Relaxed point defects in GaZr4N3 (P63/mmc)

Each is one defect in a periodic cell, named by the atoms that it adds and removes. Nearby atoms may have rearranged, and its site needn't be the most stable one. Unless it was free, the lattice is the bulk crystal's, which may come from another functional.

One interstitial P atom (Ga14N42PZr56), relaxed in r2SCAN with the lattice free:
113
Lattice="-6.51 -5.6379 0 -8.1375 2.819 0 0 0 -24.601" pbc="T T T"
N -11.393 -2.832 -24.598
N -6.513 -0.022 -24.598
N -3.248 -0.019 -24.598
Zr -9.764 -3.775 -23.243
Zr -6.509 -3.777 -23.248
Zr -11.39 -0.958 -23.241
Zr -8.137 -0.956 -23.241
Zr -4.88 -0.958 -23.243
Zr -1.627 -0.958 -23.241
Zr -6.51 1.86 -23.243
N -8.136 -4.716 -21.973
N -13.019 -1.896 -21.973
N -9.765 -1.898 -21.969
N -6.51 -1.898 -21.973
N -3.254 -1.896 -21.969
N -8.135 0.922 -21.969
N -4.881 0.922 -21.967
Zr -11.39 -2.837 -20.69
Zr -8.135 -2.839 -20.695
Zr -4.883 -2.837 -20.695
Zr -9.764 -0.018 -20.698
Zr -6.51 -0.017 -20.69
Zr -3.254 -0.019 -20.691
Zr -8.135 2.803 -20.695
Ga -9.758 -3.773 -18.456
Ga -6.509 -3.777 -18.456
Ga -11.4 -0.953 -18.456
Ga -8.136 -0.967 -18.456
Ga -4.881 -0.964 -18.456
Ga -1.618 -0.953 -18.456
Ga -6.515 1.865 -18.456
Zr -11.39 -2.837 -16.222
Zr -8.135 -2.839 -16.218
Zr -4.883 -2.837 -16.218
Zr -9.764 -0.018 -16.215
Zr -6.51 -0.017 -16.223
Zr -3.254 -0.019 -16.222
Zr -8.135 2.803 -16.218
N -8.136 -4.716 -14.939
N -13.019 -1.896 -14.939
N -9.765 -1.898 -14.943
N -6.51 -1.898 -14.939
N -3.254 -1.896 -14.943
N -8.135 0.922 -14.944
N -4.881 0.922 -14.946
Zr -9.764 -3.775 -13.67
Zr -6.509 -3.777 -13.665
Zr -11.39 -0.958 -13.672
Zr -8.137 -0.956 -13.672
Zr -4.88 -0.958 -13.67
Zr -1.627 -0.958 -13.672
Zr -6.51 1.86 -13.67
N -11.393 -2.832 -12.315
N -8.129 -2.841 -12.306
N -4.889 -2.841 -12.306
N -9.764 -0.018 -12.311
N -6.513 -0.022 -12.315
N -3.248 -0.019 -12.315
N -8.136 2.809 -12.306
Zr -9.754 -1.904 -10.96
Zr -3.265 -1.903 -10.96
Zr -8.136 0.934 -10.96
Zr -4.882 0.922 -10.972
Zr -8.14 -4.723 -10.937
Zr -13.011 -1.897 -10.937
Zr -6.513 -1.891 -10.937
N -9.708 -3.77 -9.693
N -6.509 -3.777 -9.684
N -11.416 -0.952 -9.687
N -8.129 -0.982 -9.687
N -4.904 -1.009 -9.693
N -1.61 -0.939 -9.687
N -6.542 1.907 -9.693
Zr -11.357 -2.857 -8.47
Zr -9.764 -0.018 -8.458
Zr -6.508 0.022 -8.47
Zr -3.289 -0.038 -8.47
Zr -4.888 -2.86 -8.28
Zr -8.113 -2.831 -8.279
Zr -0.015 -0.001 -8.28
Ga -8.652 -4.845 -6.156
P -6.509 -3.777 -6.156
Ga -12.65 -2.281 -6.156
Ga -3.061 -1.851 -6.156
Ga -9.9 -1.754 -6.156
Ga -6.362 -1.386 -6.156
Ga -8.193 0.732 -6.156
Ga -4.881 0.922 -6.156
Zr -4.888 -2.86 -4.032
Zr -8.113 -2.831 -4.032
Zr -0.015 -0.001 -4.032
Zr -9.764 -0.018 -3.854
Zr -11.357 -2.857 -3.842
Zr -6.508 0.022 -3.842
Zr -3.289 -0.038 -3.842
N -9.708 -3.77 -2.619
N -6.509 -3.776 -2.627
N -11.416 -0.952 -2.625
N -8.129 -0.981 -2.625
N -4.904 -1.009 -2.619
N -1.61 -0.939 -2.625
N -6.542 1.907 -2.619
Zr -8.14 -4.723 -1.375
Zr -13.011 -1.897 -1.375
Zr -9.754 -1.904 -1.352
Zr -6.513 -1.891 -1.375
Zr -3.265 -1.903 -1.352
Zr -8.136 0.934 -1.352
Zr -4.882 0.922 -1.34
N -8.129 -2.841 -0.006
N -4.889 -2.841 -0.006
N -9.764 -0.018 -0.001
N -8.136 2.809 -0.006

One interstitial Al atom (AlGa14N42Zr56), relaxed in r2SCAN with the lattice free:
113
Lattice="6.5042 5.6328 0 1.6262 -8.4493 0 0 0 -24.7275" pbc="T T T"
N 1.623 -8.41 -24.725
N 3.25 -5.585 -24.725
N 3.257 0.043 -24.725
Zr 1.624 -6.531 -23.362
Zr 3.253 -3.712 -23.363
Zr 6.503 -3.712 -23.363
Zr 1.628 -0.896 -23.362
Zr 4.877 -0.897 -23.363
Zr 3.25 1.923 -23.362
Zr 6.504 1.921 -23.368
N 1.626 -4.651 -22.092
N 4.878 -4.651 -22.09
N 3.251 -1.835 -22.09
N 6.504 -1.834 -22.09
N 1.626 0.982 -22.089
N 4.878 0.982 -22.092
N 6.504 3.798 -22.092
Zr 1.626 -8.406 -20.813
Zr 3.253 -5.59 -20.813
Zr 1.625 -2.773 -20.815
Zr 4.878 -2.773 -20.818
Zr 3.251 0.042 -20.813
Zr 6.504 0.043 -20.815
Zr 4.878 2.859 -20.815
Ga 1.622 -6.526 -18.575
Ga 3.248 -3.713 -18.575
Ga 6.506 -3.715 -18.575
Ga 1.625 -0.9 -18.575
Ga 4.879 -0.892 -18.575
Ga 3.256 1.922 -18.575
Ga 6.504 1.921 -18.575
Zr 1.626 -8.406 -16.337
Zr 3.253 -5.59 -16.337
Zr 1.625 -2.773 -16.336
Zr 4.878 -2.773 -16.332
Zr 3.251 0.042 -16.337
Zr 6.504 0.043 -16.336
Zr 4.878 2.859 -16.335
N 1.626 -4.651 -15.058
N 4.878 -4.651 -15.06
N 3.251 -1.835 -15.06
N 6.504 -1.834 -15.06
N 1.626 0.982 -15.062
N 4.878 0.982 -15.058
N 6.504 3.798 -15.058
Zr 1.624 -6.531 -13.788
Zr 3.253 -3.712 -13.787
Zr 6.503 -3.712 -13.787
Zr 1.628 -0.896 -13.788
Zr 4.877 -0.897 -13.787
Zr 3.25 1.923 -13.788
Zr 6.504 1.921 -13.783
N 1.623 -8.41 -12.425
N 3.25 -5.585 -12.426
N 1.619 -2.775 -12.419
N 4.878 -2.773 -12.42
N 3.257 0.043 -12.425
N 6.506 0.049 -12.419
N 4.882 2.855 -12.419
Zr 1.632 -4.653 -11.057
Zr 4.891 -4.652 -11.069
Zr 3.244 -1.846 -11.069
Zr 6.498 -1.822 -11.069
Zr 1.626 0.982 -11.088
Zr 4.873 0.977 -11.057
Zr 6.502 3.804 -11.057
N 1.607 -6.495 -9.809
N 3.241 -3.709 -9.799
N 6.507 -3.723 -9.798
N 1.605 -0.928 -9.809
N 4.885 -0.888 -9.798
N 3.29 1.919 -9.808
N 6.503 1.921 -9.81
Zr 1.624 -8.36 -8.563
Zr 3.292 -5.61 -8.564
Zr 3.213 0.018 -8.563
Zr 4.878 -2.774 -8.518
Zr 1.623 -2.787 -8.434
Zr 6.493 0.052 -8.433
Zr 4.89 2.864 -8.433
Ga 1.962 -5.103 -6.211
Ga 4.771 -4.555 -6.211
Ga 6.472 -1.979 -6.211
Ga 3.388 -1.796 -6.211
Ga 4.326 0.903 -6.211
Al 1.631 0.988 -6.211
Ga 6.504 1.924 -6.211
Ga 6.738 4.318 -6.211
Zr 1.623 -2.787 -3.989
Zr 6.493 0.052 -3.99
Zr 4.89 2.864 -3.99
Zr 1.624 -8.36 -3.86
Zr 3.292 -5.61 -3.858
Zr 4.878 -2.774 -3.905
Zr 3.213 0.018 -3.86
N 1.607 -6.495 -2.614
N 3.241 -3.709 -2.624
N 6.507 -3.723 -2.625
N 1.605 -0.928 -2.614
N 4.885 -0.888 -2.625
N 3.29 1.919 -2.615
N 6.503 1.921 -2.613
Zr 1.632 -4.653 -1.366
Zr 4.891 -4.652 -1.354
Zr 3.244 -1.846 -1.354
Zr 6.498 -1.822 -1.354
Zr 4.873 0.977 -1.366
Zr 6.502 3.804 -1.366
Zr 1.626 0.982 -1.335
N 1.619 -2.775 -0.004
N 4.878 -2.773 -0.003
N 6.506 0.049 -0.004
N 4.882 2.855 -0.004
